Relaxed surfaces of CsInZnSe3 (Cmcm)

Miller indices refer to the conventional cell with roughly a = 4.0 Å, b = 15.8 Å, c = 10.6 Å. A slab's termination, or an adsorbate's site, needn't be the most stable one. Unless it was free, the lattice is the bulk crystal's, which may come from another functional.

A (130) slab (8 Cs, 8 In, 24 Se and 8 Zn atoms), relaxed in r2SCAN+rVV10:
48
Lattice="9.8678 0 0 0 10.9455 0 0 0 28.3152" pbc="T T F"
Cs 0.834 2.736 8.616
Zn 6.698 2.736 8.584
Se 7.511 0.551 8.731
Se 7.511 4.922 8.731
Se 4.338 2.736 9.008
Cs 9.365 8.209 9.649
Se 5.712 8.209 9.728
In 5.186 5.515 9.767
In 5.186 10.904 9.767
Se 2.545 6.014 9.876
Se 2.545 10.405 9.876
Zn 3.408 8.209 10.567
Zn 4.306 2.736 11.47
Cs 8.232 2.736 11.908
Se 1.918 2.736 12.111
Se 5.255 0.62 12.343
Se 5.255 4.853 12.343
In 2.58 0.001 12.61
In 2.58 5.472 12.61
Se 9.828 6.058 12.972
Se 9.828 10.361 12.972
Se 3.26 8.209 13.062
Cs 6.848 8.209 13.068
Zn 0.867 8.209 13.713
Zn 1.817 2.736 14.602
Cs 5.704 2.736 15.247
Se 2.724 0.585 15.343
Se 9.292 2.736 15.254
Se 2.724 4.888 15.343
In 0.104 -0.001 15.705
In 0.104 5.473 15.705
Se 7.297 6.093 15.973
Se 7.297 10.325 15.973
Se 0.766 8.209 16.204
Cs 4.32 8.209 16.407
Zn 8.246 8.209 16.846
Zn 9.144 2.736 17.748
Se 0.139 0.541 18.439
Se 0.139 4.932 18.439
In 7.365 0.042 18.548
In 7.365 5.431 18.548
Se 6.84 2.736 18.587
Cs 3.187 2.736 18.666
Se 8.213 8.209 19.307
Se 5.041 6.024 19.584
Se 5.041 10.394 19.584
Cs 1.85 8.209 19.7
Zn 5.854 8.209 19.731

A (150) slab (10 Cs, 10 In, 30 Se and 10 Zn atoms), relaxed in r2SCAN+rVV10:
60
Lattice="10.9455 0 0 0 12.7072 0 0 0 27.7157" pbc="T T F"
Cs 8.209 1.894 8.192
Se 2.736 9.999 8.379
Zn 2.736 7.619 8.565
Se 6.029 11.917 8.792
Se 10.389 11.917 8.792
Se 0.555 6.815 8.907
Se 4.918 6.815 8.907
In 5.484 9.335 9.329
In 10.934 9.335 9.329
Se 8.209 8.827 9.449
Cs 2.736 3.746 9.572
Zn 8.209 11.238 9.702
Cs 8.209 5.502 10.552
Se 2.736 0.402 10.743
Zn 2.736 10.634 10.742
Se 6.068 2.556 11.133
Se 10.35 2.556 11.133
In 0.006 12.594 11.394
In 5.467 12.594 11.394
Se 0.619 9.93 11.844
Se 4.854 9.93 11.844
Zn 8.209 1.853 12.121
Cs 2.736 6.955 12.141
Se 8.209 12.089 12.06
Cs 8.209 8.652 12.986
Zn 2.736 1.097 13.1
Se 2.736 3.578 13.204
Se 6.048 5.684 13.647
Se 10.37 5.684 13.647
In 0 3.056 13.858
In 5.473 3.056 13.858
Se 0.575 0.429 14.069
Se 4.898 0.429 14.069
Se 8.209 2.535 14.512
Zn 8.209 5.016 14.615
Cs 2.736 10.168 14.73
Zn 2.736 4.26 15.595
Cs 8.209 11.865 15.574
Se 2.736 6.731 15.656
Se 6.092 8.89 15.871
Se 10.326 8.89 15.871
In 5.479 6.226 16.321
In 10.94 6.226 16.321
Se 0.596 3.557 16.583
Se 4.877 3.557 16.583
Se 8.209 5.711 16.973
Zn 8.209 8.186 16.974
Cs 2.736 0.611 17.164
Zn 2.736 7.582 18.014
Cs 8.209 2.367 18.144
Se 2.736 9.993 18.267
In 0.011 9.485 18.387
In 5.461 9.485 18.387
Se 6.028 12.006 18.808
Se 10.39 12.006 18.808
Se 0.557 6.903 18.923
Se 4.916 6.903 18.923
Zn 8.209 11.201 19.151
Se 8.209 8.821 19.337
Cs 2.736 4.219 19.524

A (132) slab (8 Cs, 8 In, 24 Se and 8 Zn atoms), relaxed in r2SCAN+rVV10 with the first 24 atoms held:
48
Lattice="9.8678 0 0 4.8719 12.6557 0 0 0 28.6866" pbc="T T F"
Se 5.656 3.656 12.034
Cs 9.221 3.55 12.216
Se 10.081 12.35 12.254
Zn 3.275 3.307 12.636
Se 7.646 7.024 12.836
In 4.996 6.277 12.97
In 7.432 12.605 12.97
Se 2.346 5.529 13.103
Zn 6.717 9.247 13.303
Se 9.778 0.204 13.685
Cs 10.639 9.003 13.723
Se 4.336 8.898 13.905
Se 3.22 2.061 14.781
Cs 6.785 1.956 14.964
Se 7.646 10.755 15.002
Zn 0.839 1.712 15.383
Se 5.21 5.43 15.584
In 2.56 4.682 15.717
In 4.996 11.01 15.717
Se 9.778 3.935 15.85
Zn 4.281 7.652 16.051
Se 12.214 11.265 16.432
Cs 8.203 7.409 16.47
Se 11.767 7.303 16.653
Se 5.208 2.706 8.283
Se 8.376 5.02 9.094
Cs 2.161 5.088 9.087
Zn 6.072 4.546 9.623
Se 9.944 8.711 9.844
Se 5.121 6.904 10.167
In 7.818 7.218 10.233
In 4.726 1.638 10.481
Cs 13.206 10.293 10.592
Zn 9.046 10.563 10.89
Se 2.175 1.835 11.017
Se 6.723 10.645 11.241
Se 0.833 0.314 17.446
Se 5.38 9.124 17.67
Zn 8.378 0.396 17.797
Cs 4.218 0.666 18.094
In 12.698 9.321 18.205
In 9.605 3.741 18.453
Se 2.435 4.055 18.519
Se 7.479 2.248 18.842
Zn 11.352 6.413 19.064
Cs 5.395 5.871 19.6
Se 9.048 5.939 19.593
Se 12.216 8.253 20.404

A (010) slab (8 Cs, 8 In, 24 Se and 8 Zn atoms), relaxed in r2SCAN+rVV10:
48
Lattice="8.0062 0 0 0 10.9455 0 0 0 32.294" pbc="T T F"
Cs 0.053 2.736 8.551
Cs 5.931 8.209 8.767
Se 5.991 0.573 10.409
Se 5.991 4.9 10.409
Se 2.035 0.569 10.451
Se 2.035 4.903 10.451
Se 0.03 8.209 11.408
Se 3.954 8.209 11.451
Zn 2.059 2.736 11.588
Zn 5.957 2.736 11.577
In 0.014 0 12.211
In 0.014 5.472 12.211
In 3.993 5.489 12.273
In 3.993 10.93 12.273
Zn 1.977 8.209 12.936
Zn 6.014 8.209 12.852
Se 8.001 2.736 13.012
Se 4.016 2.736 13.087
Se 6.017 6.046 14.024
Se 6.017 10.372 14.024
Se 1.984 6.044 14.077
Se 1.984 10.374 14.077
Cs 1.986 2.736 16.013
Cs 6.031 2.736 16.004
Cs 4.019 8.209 16.281
Cs 7.98 8.209 16.29
Se 4.021 0.571 18.217
Se 4.021 4.901 18.217
Se 7.994 0.573 18.27
Se 7.994 4.9 18.27
Se 1.988 8.209 19.207
Se 6.01 8.209 19.282
Zn 4.027 2.736 19.357
Zn 7.997 2.736 19.442
In 2.012 0.016 20.021
In 2.012 5.457 20.021
In 5.991 0 20.083
In 5.991 5.473 20.083
Zn 0.047 8.209 20.717
Zn 3.946 8.209 20.706
Se 2.05 2.736 20.843
Se 5.974 2.736 20.886
Se 3.97 6.042 21.843
Se 3.97 10.376 21.843
Se 0.014 6.046 21.885
Se 0.014 10.372 21.885
Cs 0.074 2.736 23.527
Cs 5.952 8.209 23.743
